Relaxed point defects in Sn4ZrInGaO13 (C2/m)

Each is one defect in a periodic cell, named by the atoms that it adds and removes. Nearby atoms may have rearranged, and its site needn't be the most stable one. Unless it was free, the lattice is the bulk crystal's, which may come from another functional.

Ga in place of one O atom (Ga7In6O77Sn24Zr6, charge +2, atomic moments summing to 0.8 μB), loosely relaxed in r2SCAN:
120
Lattice="0 9.6237 0 -12.798 4.8119 0.1329 3.6899 4.8119 12.2977" pbc="T T T"
Sn -0.008 3.211 0.014
Sn -0.009 6.414 0.013
Sn -0.109 9.624 0.028
Ga -7.262 4.809 0.196
O -8.749 6.297 0.514
O -8.804 9.623 0.539
O -8.751 12.949 0.514
O -1.893 3.195 0.949
O -1.894 6.428 0.948
O -1.941 9.623 0.958
O -12.136 6.397 1.256
O -12.137 9.624 1.25
O -12.136 12.851 1.256
Ga -9.909 4.811 1.385
Ga -8.549 7.983 1.429
Ga -8.55 11.263 1.431
Sn -3.047 4.811 1.541
Sn -3.09 8.012 1.557
Sn -3.09 11.234 1.557
O -4.296 3.212 2.031
O -6.698 4.811 2.024
O -4.296 6.41 2.031
O -6.805 8.002 2.05
O -4.325 9.623 2.028
O -6.805 11.243 2.049
O -9.832 7.976 2.79
O -9.833 11.27 2.791
Sn -5.999 6.408 3.179
In -11.366 9.623 3.198
Sn -6.019 9.623 3.172
Sn -5.999 12.838 3.178
In -11.474 6.441 3.276
In -11.474 12.807 3.276
O -2.28 4.812 3.426
O -2.277 8.022 3.427
O -2.278 11.227 3.427
O 0.199 3.243 3.658
O 0.199 6.38 3.658
O 0.18 9.624 3.653
O -7.801 6.385 4.162
O -7.788 9.623 4.182
O -7.801 12.861 4.162
O -5.375 4.811 4.32
O -5.365 8.018 4.291
O -5.366 11.228 4.291
Zr -1.59 3.213 4.596
Zr -1.59 6.411 4.596
Zr -1.613 9.624 4.606
Sn -8.984 8.012 4.787
Sn -8.984 11.234 4.788
Sn -8.9 14.435 4.923
O -10.222 6.354 5.016
O -10.222 12.892 5.016
O -10.228 9.623 5.055
O -3.405 6.423 5.709
O -3.402 9.624 5.727
O -3.404 12.827 5.709
O -0.999 4.812 5.804
O -0.964 8.018 5.78
O -0.964 11.23 5.781
Sn -4.601 8.019 6.236
Sn -4.601 11.23 6.236
Sn -4.582 14.436 6.252
O -8.191 7.978 6.657
O -8.191 11.27 6.658
O -5.773 6.417 6.8
O -5.789 9.625 6.764
O -5.773 12.831 6.8
O -8.155 14.436 6.75
O 1.116 6.409 7.356
O 1.134 9.624 7.36
O 1.116 12.839 7.356
Sn -0.145 4.812 7.635
Sn -0.117 8.018 7.613
Sn -0.118 11.23 7.614
Zr -7.643 9.623 7.808
Zr -7.568 12.827 7.947
Zr -7.568 16.045 7.946
O -3.819 8.021 8.196
O -1.318 9.624 8.219
O -3.819 11.227 8.196
O -3.791 14.436 8.187
O -1.334 6.429 8.258
O -1.334 12.819 8.259
O -9.367 9.623 8.814
O -9.348 12.823 8.849
O -9.349 16.048 8.849
O -6.878 8.081 9.066
O -6.877 11.167 9.065
O -6.858 14.436 9.097
In 2.22 6.412 9.24
Sn -3.066 9.624 9.208
In 2.236 9.623 9.247
In 2.22 12.834 9.239
Sn -3.092 6.412 9.271
Sn -3.092 12.836 9.271
O 0.691 4.811 9.647
O 0.699 8.02 9.634
O 0.698 11.225 9.635
O -2.311 8.031 10.404
O -2.312 11.216 10.405
O -2.305 14.436 10.398
O -4.785 12.83 10.457
O -4.785 16.041 10.456
O -4.702 9.623 10.573
Sn -6.041 7.991 10.882
Sn -6.041 11.256 10.883
Ga -0.539 8.016 11.027
Ga -0.539 11.228 11.027
Sn -6.029 14.436 10.96
Ga -0.558 14.435 11.042
O 3.057 6.411 11.187
O 3.045 9.624 11.195
O 3.056 12.838 11.186
O -7.18 12.817 11.556
O -7.181 16.054 11.555
O -7.082 9.623 11.759
O -0.283 9.622 11.948
O -0.298 6.417 11.951
O -0.298 12.829 11.951

Ga in place of one O atom (Ga7In6O77Sn24Zr6, charge +4, atomic moments summing to 0.7 μB), loosely relaxed in r2SCAN:
120
Lattice="0 9.6237 0 -12.798 4.8119 0.1329 3.6899 4.8119 12.2977" pbc="T T T"
Sn -12.742 14.436 0.216
O -8.828 6.42 0.522
O -8.843 9.623 0.484
O -8.828 12.828 0.522
O -1.871 3.204 0.887
O -1.871 6.422 0.887
O -1.867 9.625 0.93
O -12.143 9.623 1.16
O -12.115 6.459 1.27
O -12.116 12.789 1.271
Ga -8.537 4.812 1.428
Ga -8.553 8.032 1.382
Ga -8.551 11.215 1.38
Sn -3.017 4.813 1.475
Sn -3.023 8.019 1.499
Sn -3.022 11.23 1.5
O -4.261 3.208 1.966
O -6.765 4.812 1.998
O -4.261 6.417 1.965
O -4.28 9.624 1.975
O -6.832 8.029 2.082
O -6.831 11.219 2.081
O -9.794 14.436 2.827
O -9.771 8.101 2.861
O -9.769 11.147 2.86
In -11.386 9.624 3.039
Sn -5.936 6.398 3.11
Sn -5.963 9.624 3.13
Sn -5.935 12.851 3.11
In -11.361 6.429 3.233
In -11.361 12.819 3.234
O -2.18 4.813 3.348
O -2.212 8.005 3.378
O -2.212 11.244 3.378
O 0.264 9.624 3.642
O 0.35 3.27 3.752
O 0.351 6.354 3.753
O -5.259 4.813 4.223
O -7.676 6.323 4.183
O -7.817 9.624 4.229
O -7.676 12.926 4.184
O -5.363 8.024 4.259
O -5.363 11.225 4.259
Zr -1.541 3.22 4.547
Zr -1.541 6.405 4.547
Zr -1.544 9.624 4.527
Sn -8.769 7.898 4.705
Sn -8.769 11.35 4.704
Sn -8.985 14.436 4.81
O -10.165 6.466 5.075
O -10.165 12.782 5.075
O -3.366 6.407 5.658
O -0.919 8.014 5.743
O -3.373 9.625 5.653
O -0.92 11.235 5.743
O -3.367 12.843 5.658
O -1.007 4.812 5.802
Sn -4.587 4.813 6.195
Sn -4.535 8.005 6.185
Sn -4.535 11.244 6.185
O -5.791 6.438 6.73
O -8.309 8.113 6.652
O -5.763 9.625 6.711
O -8.311 11.135 6.652
O -5.792 12.811 6.729
O -8.209 14.436 6.67
Ga -10.383 9.625 6.867
O 1.149 3.405 7.286
O 1.149 6.221 7.286
O 1.138 9.625 7.308
Sn -0.137 8.045 7.576
Sn -0.137 11.204 7.575
Sn -0.377 4.813 7.709
Zr -7.396 9.624 7.899
Zr -7.614 12.84 7.87
Zr -7.614 16.031 7.87
O -3.812 8.028 8.142
O -3.811 11.221 8.142
O -3.758 14.437 8.126
O -1.353 6.494 8.221
O -1.339 9.625 8.207
O -1.353 12.755 8.22
O -9.517 9.624 8.551
O -9.407 12.773 8.768
O -9.406 16.1 8.768
O -6.905 8.018 9.034
O -6.904 11.23 9.033
O -6.927 14.436 9.011
Sn -3.106 9.625 9.241
In 2.253 9.625 9.183
Sn -3.145 6.433 9.255
Sn -3.145 12.817 9.255
In 2.174 6.428 9.356
In 2.173 12.821 9.356
O 0.64 4.813 9.628
O 0.671 7.994 9.557
O 0.67 11.254 9.557
O -2.293 14.436 10.314
O -2.325 8.021 10.365
O -4.828 9.624 10.387
O -2.325 11.228 10.366
O -4.831 12.837 10.405
O -4.83 16.035 10.406
Sn -6.043 8.022 10.924
Sn -6.043 11.226 10.924
Sn -6.075 14.436 10.886
Ga -0.577 8.021 10.992
Ga -0.578 11.227 10.993
O 3.034 9.624 11.125
Ga -0.593 14.437 11.063
O 3.086 6.364 11.191
O 3.086 12.883 11.191
O -7.202 9.624 11.503
O -7.215 12.826 11.472
O -7.215 16.046 11.472
O -0.275 6.428 11.909
O -0.26 9.624 11.876
O -0.276 12.822 11.909
Sn -9.107 12.826 12.378
Sn -9.107 16.046 12.379

Ga in place of one Zr atom (Ga7In6O78Sn24Zr5, charge -1), relaxed in r2SCAN:
120
Lattice="0 9.6237 0 -12.798 4.8119 0.1329 3.6899 4.8119 12.2977" pbc="T T T"
Sn -0.001 3.203 0.001
Sn -0.001 6.418 0.002
Sn -0.002 9.623 0.008
O -8.819 6.407 0.498
O -8.825 9.618 0.505
O -8.818 12.831 0.498
O -1.898 3.203 0.944
O -1.898 6.418 0.945
O -1.915 9.622 0.9
O -12.135 6.414 1.248
O -12.127 9.622 1.229
O -12.136 12.83 1.249
Ga -8.601 4.807 1.432
Ga -8.584 8.009 1.422
Ga -8.585 11.228 1.421
Sn -3.057 4.81 1.548
Sn -3.044 8.028 1.58
Sn -3.045 11.215 1.579
O -4.314 3.206 2.017
O -6.838 4.809 2.05
O -4.314 6.414 2.018
O -6.828 8.014 2.047
O -4.335 9.622 1.99
O -6.829 11.228 2.047
O -9.83 7.998 2.807
O -9.83 11.245 2.807
O -9.853 14.434 2.818
Sn -6.018 6.412 3.166
In -11.35 9.622 3.19
Sn -6.014 9.621 3.164
Sn -6.019 12.83 3.165
In -11.452 6.382 3.263
In -11.453 12.862 3.264
O -2.262 4.81 3.414
O -2.258 8.068 3.437
O -2.258 11.178 3.436
O 0.229 3.233 3.619
O 0.228 6.387 3.619
O 0.116 9.622 3.664
O -7.783 6.41 4.192
O -7.78 9.621 4.183
O -7.783 12.833 4.192
O -5.349 4.809 4.274
O -5.343 8.016 4.267
O -5.343 11.227 4.267
Zr -1.544 3.154 4.561
Zr -1.544 6.464 4.561
Ga -1.571 9.621 4.588
Sn -8.987 8.014 4.801
Sn -8.987 11.229 4.801
Sn -8.992 14.434 4.808
O -10.235 6.414 5.09
O -10.226 9.621 5.072
O -10.235 12.829 5.089
O -3.301 9.622 5.624
O -3.363 6.397 5.683
O -3.363 12.847 5.682
O -0.954 4.811 5.762
O -0.971 8.067 5.75
O -0.972 11.178 5.751
Sn -4.496 8.029 6.19
Sn -4.497 11.215 6.191
Sn -4.559 14.434 6.222
O -8.15 8.02 6.65
O -8.15 11.224 6.649
O -5.7 9.622 6.742
O -8.147 14.434 6.653
O -5.728 6.432 6.752
O -5.728 12.812 6.752
O 1.117 6.416 7.347
O 1.117 12.829 7.347
O 1.133 9.623 7.356
Sn -0.138 4.81 7.604
Sn -0.14 8.029 7.574
Sn -0.14 11.216 7.574
Zr -7.548 9.622 7.852
Zr -7.555 12.827 7.861
Zr -7.555 16.04 7.861
O -1.334 6.418 8.227
O -3.761 8.021 8.164
O -3.761 11.223 8.164
O -1.334 12.827 8.226
O -3.779 14.434 8.177
O -1.316 9.622 8.264
O -9.331 9.623 8.786
O -9.333 12.832 8.799
O -9.333 16.037 8.799
O -6.844 8.021 9.023
O -6.844 11.223 9.023
O -6.84 14.434 9.021
In 2.246 6.415 9.214
In 2.242 9.622 9.222
In 2.247 12.831 9.214
Sn -3.08 6.415 9.267
Sn -3.079 9.622 9.269
Sn -3.08 12.829 9.267
O 0.706 4.81 9.628
O 0.706 8.013 9.619
O 0.707 11.232 9.619
O -2.286 8.015 10.398
O -4.789 9.621 10.418
O -2.285 11.23 10.398
O -4.787 12.828 10.425
O -2.275 14.434 10.389
O -4.787 16.038 10.424
Sn -6.039 8.019 10.898
Sn -6.039 11.224 10.898
Sn -6.038 14.433 10.898
Ga -0.524 8.014 11.023
Ga -0.523 11.231 11.022
Ga -0.521 14.433 11.043
O 3.052 6.414 11.172
O 3.034 9.623 11.181
O 3.052 12.831 11.172
O -7.198 9.621 11.497
O -7.199 12.829 11.49
O -7.199 16.037 11.49
O -0.279 9.623 11.939
O -0.278 6.418 11.952
O -0.277 12.826 11.953

Zr in place of one O atom (Ga6In6O77Sn24Zr7, charge +2), loosely relaxed in r2SCAN:
120
Lattice="0 9.6237 0 -12.798 4.8119 0.1329 3.6899 4.8119 12.2977" pbc="T T T"
Sn 0.001 3.21 0.006
Sn 0.001 6.414 0.006
Sn 0.025 9.624 0.084
O -8.747 9.622 0.429
O -8.717 6.399 0.457
O -8.718 12.845 0.457
O -1.901 3.209 0.92
O -1.901 6.416 0.919
O -1.903 9.624 0.942
O -12.198 9.624 1.24
O -12.14 6.438 1.271
Ga -8.503 8.028 1.347
Ga -8.502 11.216 1.347
O -12.14 12.809 1.271
Ga -8.527 4.809 1.407
Sn -3.057 4.812 1.523
Sn -3.056 8.01 1.536
Sn -3.056 11.238 1.536
O -4.294 3.217 2.016
O -4.294 6.407 2.016
O -6.767 7.992 2.007
O -4.293 9.624 1.986
O -6.767 11.255 2.008
O -6.8 4.812 2.079
O -9.834 8.01 2.657
O -9.835 11.237 2.657
O -9.793 14.436 2.748
In -11.298 9.624 3.087
Sn -5.988 9.623 3.129
In -11.368 6.407 3.213
Sn -6.004 6.421 3.171
In -11.369 12.841 3.213
Sn -6.003 12.827 3.171
O -2.208 4.812 3.391
O -2.237 7.999 3.411
O -2.238 11.248 3.411
O 0.174 9.624 3.541
O 0.317 3.267 3.707
O 0.318 6.357 3.709
O -7.748 9.624 4.069
O -7.761 6.452 4.243
O -7.761 12.799 4.243
O -5.342 4.812 4.279
O -5.299 8.024 4.254
O -5.3 11.224 4.253
Zr -1.543 9.624 4.541
Zr -1.522 3.22 4.554
Zr -1.522 6.404 4.555
Sn -9.045 8.014 4.683
Sn -9.044 11.237 4.682
Sn -8.974 14.437 4.769
O -10.268 12.928 5.032
O -10.268 15.946 5.033
O -3.356 6.395 5.682
O -3.365 9.625 5.68
O -3.356 12.855 5.682
O -0.953 4.812 5.819
O -0.902 8.017 5.761
O -0.902 11.231 5.76
Sn -4.535 8.002 6.181
Sn -4.536 11.247 6.18
Sn -4.591 14.437 6.213
O -5.787 6.444 6.746
O -5.787 12.805 6.747
O -8.203 14.436 6.664
Zr -10.065 9.626 6.759
O -5.731 9.624 6.783
O -8.312 8.214 6.881
O -8.313 11.033 6.883
O 1.172 3.379 7.319
O 1.172 6.244 7.318
O 1.146 9.623 7.353
Sn -0.113 8.034 7.596
Sn -0.112 11.213 7.595
Sn -0.332 4.811 7.731
Zr -7.647 12.823 7.84
Zr -7.647 16.05 7.839
O -3.778 8.017 8.131
Zr -7.254 9.624 8.112
O -3.779 11.231 8.131
O -3.75 14.436 8.136
O -1.336 6.482 8.244
O -1.322 9.624 8.224
O -1.337 12.764 8.243
O -9.418 9.623 8.767
O -9.426 12.787 8.791
O -9.426 16.084 8.791
O -6.963 14.436 9.029
O -6.861 7.914 9.112
O -6.86 11.333 9.112
Sn -3.105 9.624 9.227
In 2.252 9.624 9.234
Sn -3.14 6.429 9.26
Sn -3.14 12.818 9.26
In 2.184 6.43 9.391
In 2.183 12.816 9.389
O 0.668 7.994 9.597
O 0.668 11.251 9.597
O 0.646 4.811 9.658
O -4.876 9.623 10.291
O -2.288 14.435 10.325
O -2.334 8.026 10.377
O -2.334 11.221 10.377
O -4.818 12.846 10.404
O -4.819 16.025 10.404
Sn -6.081 14.436 10.875
Sn -6.027 8.004 10.962
Ga -0.59 8.021 11.016
Sn -6.026 11.243 10.962
Ga -0.589 11.222 11.014
Ga -0.596 14.435 11.086
O 3.057 6.391 11.234
O 3.04 9.624 11.169
O 3.056 12.857 11.234
O -7.208 9.623 11.499
O -7.195 12.836 11.551
O -7.196 16.034 11.551
O -0.295 6.428 11.932
O -0.287 9.622 11.906
O -0.296 12.816 11.93

Zr in place of one O atom (Ga6In6O77Sn24Zr7, charge +4), loosely relaxed in r2SCAN:
120
Lattice="0 9.6237 0 -12.798 4.8119 0.1329 3.6899 4.8119 12.2977" pbc="T T T"
Sn 0.028 9.626 0.091
O -8.767 6.405 0.484
O -8.826 9.626 0.515
O -8.764 12.848 0.483
O -1.914 3.206 0.838
O -1.913 6.417 0.838
O -1.908 9.627 0.884
O -12.329 9.624 1.221
O -12.223 6.488 1.348
Ga -8.445 8.004 1.347
O -12.229 12.764 1.348
Ga -8.519 4.814 1.419
Ga -8.449 11.249 1.352
Sn -3.032 4.811 1.46
Sn -3.03 8.007 1.489
Sn -3.037 11.244 1.493
O -4.228 3.225 2.048
O -6.758 4.808 2.038
O -4.222 6.4 2.046
O -6.722 8.011 2.014
O -4.225 9.622 2.02
O -6.722 11.229 2.012
O -9.744 8.012 2.745
O -9.757 11.246 2.733
In -11.123 9.628 2.797
O -9.778 14.439 2.814
Sn -5.951 6.402 3.143
Sn -5.927 9.622 3.136
In -11.299 6.436 3.249
In -11.304 12.817 3.247
Sn -5.964 12.836 3.15
O -2.067 4.812 3.33
O -2.11 7.981 3.336
O -2.113 11.271 3.338
O 0.302 9.629 3.648
O 0.599 3.466 4.095
O 0.587 6.165 4.089
O -7.717 9.62 4.108
O -7.711 6.402 4.168
O -7.732 12.817 4.17
O -5.284 4.807 4.27
O -5.282 8.011 4.255
O -5.277 11.232 4.253
Zr -1.613 3.197 4.547
Zr -1.607 6.43 4.543
Zr -1.504 9.626 4.53
Sn -8.828 8.007 4.763
Sn -8.877 11.215 4.786
Sn -8.919 14.428 4.807
O -10.154 6.449 5.084
O -10.174 12.816 5.089
Zr 1.178 4.81 5.648
O -3.32 6.4 5.642
O -3.33 9.625 5.638
O -3.319 12.848 5.646
O -0.909 8.002 5.712
O -0.906 11.25 5.712
O -0.935 4.816 5.887
Sn -4.552 8.03 6.201
Sn -4.555 11.217 6.202
Sn -4.576 14.437 6.217
O -8.089 8.031 6.646
O -5.742 9.623 6.731
O -8.078 11.223 6.652
O -8.113 14.437 6.657
O -5.711 6.425 6.764
O -5.709 12.826 6.765
O 0.968 3.405 7.221
O 0.968 6.223 7.219
O 1.108 9.626 7.299
Sn -0.157 8.044 7.576
Sn -0.158 11.206 7.577
Zr -7.525 9.627 7.882
Zr -7.561 12.829 7.874
Zr -7.562 16.043 7.876
Sn -0.537 4.814 8.004
O -3.721 14.438 8.132
O -1.449 6.553 8.208
O -3.823 8.036 8.15
O -1.358 9.625 8.208
O -3.824 11.213 8.15
O -1.45 12.698 8.206
O -9.476 9.626 8.563
O -9.406 12.8 8.704
O -9.405 16.076 8.706
O -6.917 8.023 9.084
O -6.916 11.226 9.086
O -6.895 14.439 9.058
In 2.256 6.395 9.231
In 2.253 9.626 9.154
In 2.256 12.856 9.232
Sn -3.197 6.453 9.284
Sn -3.129 9.625 9.26
Sn -3.198 12.797 9.284
O 0.684 7.949 9.538
O 0.684 11.302 9.538
O 0.655 4.813 9.681
O -2.199 14.437 10.224
O -2.337 8.026 10.38
O -4.844 9.625 10.396
O -2.336 11.225 10.379
O -4.838 12.848 10.454
O -4.838 16.027 10.452
Sn -6.064 8.033 10.938
Sn -6.065 11.217 10.938
Sn -6.095 14.437 10.928
Ga -0.572 8.022 10.965
Ga -0.572 11.231 10.965
O 3.05 9.625 11.092
Ga -0.571 14.438 11.14
O 3.087 6.36 11.159
O 3.085 12.891 11.16
O -7.197 9.625 11.614
O -7.214 12.829 11.559
O -7.214 16.045 11.56
O -0.333 6.447 11.942
O -0.271 9.626 11.856
O -0.331 12.805 11.942
Sn 3.652 8.002 12.218
Sn 3.652 11.247 12.218

Zr in place of one O atom (Ga6In6O77Sn24Zr7, charge +6), loosely relaxed in r2SCAN:
120
Lattice="0 9.6237 0 -12.798 4.8119 0.1329 3.6899 4.8119 12.2977" pbc="T T T"
Sn -12.742 14.436 0.222
O -8.803 6.407 0.522
O -8.881 9.625 0.538
O -8.802 12.844 0.523
O -1.882 3.197 0.828
O -1.882 6.428 0.827
O -1.881 9.624 0.879
O -12.313 9.625 1.19
O -12.192 6.495 1.346
Ga -8.472 8.009 1.344
Ga -8.47 11.241 1.344
O -12.192 12.754 1.347
Ga -8.499 4.814 1.445
Sn -2.976 4.813 1.43
Sn -2.997 8.016 1.477
Sn -2.998 11.233 1.476
O -4.165 3.218 2.042
O -6.695 4.813 1.952
O -4.165 6.407 2.041
O -4.211 9.624 2.033
O -6.77 8.034 2.072
O -6.768 11.216 2.071
O -9.699 8.057 2.843
In -11.152 9.626 2.776
O -9.697 11.195 2.843
O -9.774 14.438 2.848
Sn -5.884 6.383 3.089
Sn -5.919 9.625 3.134
Sn -5.884 12.866 3.09
O -2.024 4.813 3.316
In -11.308 6.443 3.254
O -2.095 7.996 3.335
O -2.096 11.252 3.334
In -11.308 12.806 3.256
O 0.343 9.625 3.708
O 0.656 3.475 4.108
O 0.659 6.149 4.11
O -7.629 6.254 4.12
O -7.629 12.996 4.121
O -5.196 4.813 4.222
O -7.837 9.625 4.193
O -5.378 8.014 4.276
O -5.377 11.235 4.276
Zr -1.664 3.181 4.538
Zr -1.662 6.443 4.54
Zr -1.489 9.625 4.559
Sn -8.615 7.841 4.693
Sn -8.616 11.409 4.694
Sn -8.965 14.437 4.84
O -10.105 6.507 5.083
O -10.105 12.744 5.083
O -3.351 6.41 5.63
O -3.357 9.625 5.618
O -3.352 12.841 5.63
Zr 1.037 4.807 5.699
O -0.903 7.977 5.702
O -0.903 11.273 5.702
O -0.945 4.811 5.9
Sn -4.577 8.039 6.214
Sn -4.577 11.211 6.214
Sn -4.617 14.437 6.212
O -8.17 8.043 6.611
O -8.171 11.207 6.611
O -5.754 6.431 6.738
O -5.788 9.625 6.71
O -5.754 12.818 6.737
O -8.146 14.437 6.664
O 0.942 3.406 7.257
O 0.939 6.215 7.257
O 1.095 9.624 7.292
Sn -0.173 8.042 7.583
Sn -0.174 11.206 7.584
Zr -7.55 9.625 7.898
Zr -7.586 12.833 7.895
Zr -7.586 16.041 7.895
Sn -0.571 4.813 8.109
O -3.767 14.436 8.13
O -1.49 6.556 8.161
O -3.86 8.045 8.155
O -1.383 9.624 8.178
O -3.858 11.204 8.154
O -1.488 12.693 8.163
O -9.487 9.624 8.567
O -9.417 12.798 8.712
O -9.417 16.075 8.713
O -6.902 14.437 9.04
O -6.922 8.027 9.062
O -6.922 11.223 9.061
In 2.243 6.394 9.246
In 2.228 9.625 9.157
In 2.243 12.854 9.246
Sn -3.213 6.459 9.268
Sn -3.131 9.625 9.263
Sn -3.213 12.791 9.269
O 0.665 7.945 9.541
O 0.665 11.303 9.542
O 0.668 4.812 9.728
O -2.15 14.437 10.158
O -2.34 8.02 10.369
O -4.838 9.625 10.414
O -2.34 11.228 10.369
O -4.831 12.85 10.47
O -4.831 16.024 10.47
Sn -6.059 8.034 10.935
Sn -6.06 11.215 10.934
Sn -6.098 14.437 10.915
Ga -0.582 8.021 10.974
Ga -0.582 11.228 10.975
O 3.054 9.625 11.08
O 3.1 6.35 11.159
O 3.102 12.899 11.159
Ga -0.573 14.435 11.174
O -7.21 12.825 11.534
O -7.21 16.048 11.535
O -7.191 9.625 11.593
O -0.268 9.624 11.865
O -0.348 6.448 11.962
O -0.347 12.8 11.964
Sn -9.134 12.81 12.324
Sn -9.134 16.063 12.325

Zr in place of one O atom (Ga6In6O77Sn24Zr7, charge +5, atomic moments summing to 0.6 μB), loosely relaxed in r2SCAN:
120
Lattice="0 9.6237 0 -12.798 4.8119 0.1329 3.6899 4.8119 12.2977" pbc="T T T"
Sn -12.758 14.436 0.22
O -8.791 6.406 0.506
O -8.857 9.625 0.527
O -8.791 12.845 0.507
O -1.895 3.203 0.839
O -1.895 6.422 0.838
O -1.896 9.624 0.883
O -12.309 9.624 1.201
O -12.206 6.49 1.344
Ga -8.463 8.006 1.348
Ga -8.462 11.243 1.347
O -12.205 12.759 1.345
Ga -8.513 4.814 1.434
Sn -3.005 4.813 1.447
Sn -3.016 8.011 1.486
Sn -3.017 11.238 1.486
O -4.2 3.222 2.041
O -6.733 4.813 2.001
O -4.2 6.403 2.041
O -6.749 8.027 2.044
O -4.22 9.624 2.027
O -6.749 11.222 2.044
O -9.729 8.033 2.796
In -11.149 9.625 2.799
O -9.728 11.216 2.795
O -9.777 14.437 2.836
Sn -5.922 6.396 3.12
Sn -5.927 9.625 3.137
Sn -5.922 12.853 3.12
O -2.05 4.813 3.326
In -11.313 6.438 3.253
O -2.104 7.985 3.337
O -2.104 11.264 3.337
In -11.312 12.811 3.253
O 0.318 9.624 3.676
O 0.613 3.466 4.101
O 0.614 6.16 4.1
O -7.679 6.345 4.148
O -7.679 12.904 4.148
O -5.247 4.813 4.248
O -7.774 9.624 4.155
O -5.323 8.016 4.262
O -5.323 11.234 4.262
Zr -1.629 3.192 4.546
Zr -1.627 6.434 4.546
Zr -1.502 9.625 4.544
Sn -8.746 7.927 4.734
Sn -8.746 11.321 4.734
Sn -8.938 14.436 4.822
O -10.143 6.471 5.088
O -10.142 12.778 5.088
O -3.333 6.405 5.639
O -3.343 9.625 5.631
O -3.333 12.846 5.64
Zr 1.131 4.812 5.679
O -0.904 7.994 5.708
O -0.904 11.256 5.707
O -0.926 4.813 5.892
Sn -4.564 8.034 6.207
Sn -4.564 11.216 6.207
Sn -4.593 14.437 6.215
O -8.128 8.034 6.63
O -8.129 11.216 6.63
O -5.731 6.428 6.749
O -5.765 9.625 6.717
O -5.731 12.822 6.749
O -8.131 14.436 6.659
O 0.959 3.405 7.238
O 0.959 6.22 7.237
O 1.105 9.625 7.296
Sn -0.164 8.044 7.579
Sn -0.164 11.205 7.579
Zr -7.536 9.625 7.888
Zr -7.571 12.832 7.885
Zr -7.571 16.041 7.885
Sn -0.556 4.813 8.051
O -3.747 14.437 8.134
O -1.47 6.556 8.177
O -3.843 8.041 8.154
O -1.369 9.624 8.194
O -3.843 11.208 8.153
O -1.47 12.693 8.177
O -9.477 9.625 8.566
O -9.407 12.799 8.712
O -9.407 16.074 8.711
O -6.894 14.437 9.046
O -6.915 8.025 9.069
O -6.914 11.224 9.069
In 2.251 6.395 9.237
In 2.242 9.625 9.155
In 2.251 12.854 9.237
Sn -3.204 6.456 9.274
Sn -3.129 9.625 9.261
Sn -3.203 12.793 9.275
O 0.676 7.946 9.538
O 0.676 11.303 9.538
O 0.664 4.812 9.699
O -2.162 14.436 10.178
O -2.336 8.023 10.373
O -4.838 9.625 10.408
O -2.336 11.227 10.373
O -4.831 12.849 10.464
O -4.831 16.025 10.464
Sn -6.061 8.033 10.934
Sn -6.061 11.216 10.934
Sn -6.095 14.436 10.92
Ga -0.575 8.021 10.969
Ga -0.575 11.229 10.969
O 3.048 9.625 11.088
O 3.09 6.355 11.16
O 3.091 12.893 11.159
Ga -0.564 14.436 11.155
O -7.214 12.826 11.54
O -7.213 16.046 11.541
O -7.196 9.625 11.597
O -0.266 9.625 11.859
O -0.336 6.447 11.951
O -0.337 12.802 11.952
Sn 3.658 8 12.205
Sn 3.658 11.248 12.205
